Relaxed crystal structures

Pd3Bi2S2 (C2/m), relaxed in r2SCAN:
{"group": "C2/m", "cell": {"a": 11.917, "b": 8.388, "c": 8.536, "beta": 135.62}, "sites": [["Pd", "4e", 0.25, 0.25, 0], ["Pd", "4g", 0, 0.2772, 0], ["Pd", "4i", 0.278, 0, 0.3053], ["Bi", "4i", -0.0028, 0, 0.217], ["Bi", "4i", 0.4891, 0, 0.2365], ["S", "8j", 0.2807, 0.2793, 0.3032]]}
